Computed properties of AgAu2TeSe3Cl (Cm)

AgAu2TeSe3Cl was modelled from Ag3TeSe3Br (R3m; itself a constructed crystal) by replacing 66.7% of the Ag by Au in an ordered pattern, then replacing Br by Cl.

How was it computed?
Structure relaxed by r2SCAN in our DFT code. Relaxed separately: the hybrid HSE06 (our DFT code) and PBEsol (our DFT code).

Computing times, on virtual CPUs of a shared AMD EPYC server
Method | k-points | One run
r2SCAN (our DFT code) | 4×4×5 | 1.8 min on 1 CPU
r2SCAN (VASP) | 4×4×5 | not given
PBEsol (our DFT code) | 4×4×5 | 58 s on 1 CPU
HSE06 (our DFT code) | 4×4×5 | 2.6 min on 4 CPUs
TPSSh (VASP) | 2×2×3 | not given
One run is the wall time to compute the 8-atom cell from scratch, at fixed geometry with those k-points, plus any analysis of its bands, orbitals and charges, which differs between methods.

A machine-learned potential finds that this structure, once disturbed, distorts and gains at least 20 meV per atom. Spin-orbit coupling is left out of the properties listed below, though the crystal holds Te.

Where are the atoms?
The crystal is monoclinic (Cm). Its primitive cell in extended XYZ format, in Å:
8
Lattice="4.083 2.5129 3.9873 -4.083 2.5129 3.9873 0 -4.4265 3.6296" pbc="T T T"
Se 1.906 -0.512 8.83
Se 0 2.665 8.788
Se -1.906 -0.512 8.83
Cl 0 0.261 3.569
Au -2.114 1.622 4.377
Au 2.114 1.622 4.377
Ag 0 -3.027 3.36
Te 0 0.439 7.422

Te has 3 Se at 2.55 to 2.61 Å.

What does the calculation predict?
Property | r2SCAN | HSE06 | PBEsol
Band gap (eV) | 1.00 | 1.71 | 0.56
Formation energy (eV/atom) | −0.085 | −0.102 | −0.010
Volume per atom (Å³) | 27.33 | 28.91 | 25.45
Harmonic-mean electron mass (m_e) | n/a | n/a | 0.421
Harmonic-mean hole mass (m_e) | 0.63 | n/a | 0.56
Highest TO phonon at Γ (cm⁻¹) | n/a | n/a | 218

In r2SCAN the gap is nearly direct; the valence edge is mainly Se p and Au d. Local-orbital LDA in the program SIESTA disagrees on the band gap, giving 0.12 eV. The machine-learned potential SevenNet-0 has no result, as it relaxes the parent to another structure.

What is known of its stability?
At 0 K, PBEsol finds a vibration that is very soft or unstable.